Relaxed point defects in PdGe2 (Fm-3m)

Each is one defect in a periodic cell, named by the atoms that it adds and removes. Nearby atoms may have rearranged, and its site needn't be the most stable one. Unless it was free, the lattice is the bulk crystal's, which may come from another functional.

P in place of one Pd atom (Ge32PPd15), relaxed in r2SCAN:
48
Lattice="-6.0123 6.0123 -6.0123 6.0123 6.0123 -6.0123 6.0123 -6.0123 -6.0123" pbc="T T T"
Ge 4.495 4.495 -13.505
Pd 2.981 2.981 -12.025
Ge 1.524 1.524 -10.5
Ge 4.532 1.518 -10.507
Ge 7.492 1.518 -10.507
Ge 1.518 4.532 -10.507
Ge 4.495 4.495 -10.545
Ge 1.518 7.492 -10.507
Pd 2.981 0 -9.043
Pd 9.043 0 -9.043
Pd 0 2.981 -9.043
Pd 6.012 3.031 -8.994
Pd 3.031 6.012 -8.994
Pd 0 9.043 -9.043
Ge 1.518 -1.518 -7.492
Ge 4.495 -1.48 -7.53
Ge 7.53 -1.48 -7.53
Ge -1.518 1.518 -7.492
Ge 1.518 1.518 -7.492
Ge 4.495 1.48 -7.53
Ge 7.53 1.48 -7.53
Ge -1.48 4.495 -7.53
Ge 1.48 4.495 -7.53
Ge 4.488 4.488 -7.537
Ge -1.48 7.53 -7.53
Ge 1.48 7.53 -7.53
Pd 3.031 -3.031 -6.012
Pd 0 0 -6.012
Pd 6.012 0 -6.012
Pd -3.031 3.031 -6.012
Pd 3.031 3.031 -6.012
Pd 0 6.012 -6.012
Ge 4.488 -4.488 -4.488
Ge 1.518 -1.518 -4.532
Ge 4.495 -1.48 -4.495
Ge -1.518 1.518 -4.532
Ge 1.518 1.518 -4.532
Ge 4.495 1.48 -4.495
Ge -4.488 4.488 -4.488
Ge -1.48 4.495 -4.495
Ge 1.48 4.495 -4.495
Ge 4.488 4.488 -4.488
Pd 2.981 0 -2.981
Pd 0 2.981 -2.981
Ge 1.524 -1.524 -1.524
Ge -1.524 1.524 -1.524
Ge 1.524 1.524 -1.524
P 0 0 0

P in place of one Ge atom (Ge31PPd16), relaxed in r2SCAN:
48
Lattice="-6.0123 6.0123 -6.0123 6.0123 6.0123 -6.0123 6.0123 -6.0123 -6.0123" pbc="T T T"
Ge 4.527 4.525 -16.522
Pd 5.998 3.001 -15.011
Pd 3.004 5.995 -15.009
Ge 4.502 1.496 -13.513
Ge 7.52 1.506 -13.526
Ge 1.497 4.499 -13.513
Ge 4.467 4.464 -13.476
Ge 1.508 7.518 -13.526
Pd 0.062 0.06 -11.965
Pd 2.955 2.953 -11.967
Pd 6 5.998 -12.014
Ge 4.502 -1.488 -10.53
Ge 7.521 -1.501 -10.519
P 1.509 1.506 -10.519
Ge 4.55 1.506 -10.519
Ge 7.522 1.507 -10.519
Ge 10.489 1.506 -10.52
Ge -1.485 4.499 -10.53
Ge 1.508 4.548 -10.52
Ge 4.502 4.5 -10.51
Ge -1.499 7.518 -10.52
Ge 1.51 7.519 -10.52
Ge 1.508 10.488 -10.52
Pd 2.955 0.058 -9.073
Pd 0.061 2.951 -9.074
Pd 5.998 -2.985 -9.024
Pd 6.024 3.028 -8.998
Pd -2.982 5.995 -9.023
Pd 3.03 6.022 -8.997
Ge 4.467 -1.451 -7.562
Ge -1.448 4.464 -7.562
Ge 4.527 -4.497 -7.501
Ge 1.497 -1.487 -7.526
Ge -1.485 1.495 -7.526
Ge 1.509 1.506 -7.478
Ge 4.502 1.515 -7.526
Ge -4.496 4.525 -7.501
Ge 1.517 4.5 -7.526
Ge 4.564 4.562 -7.465
Pd 3.004 -2.983 -6.031
Pd 6 0.011 -6.028
Pd -2.982 3.003 -6.032
Pd 3.031 3.029 -6.004
Pd 0.013 5.998 -6.028
Ge 1.509 -1.5 -4.507
Ge -1.499 1.506 -4.508
Ge 1.51 1.507 -4.507
Ge 1.508 1.506 -1.537
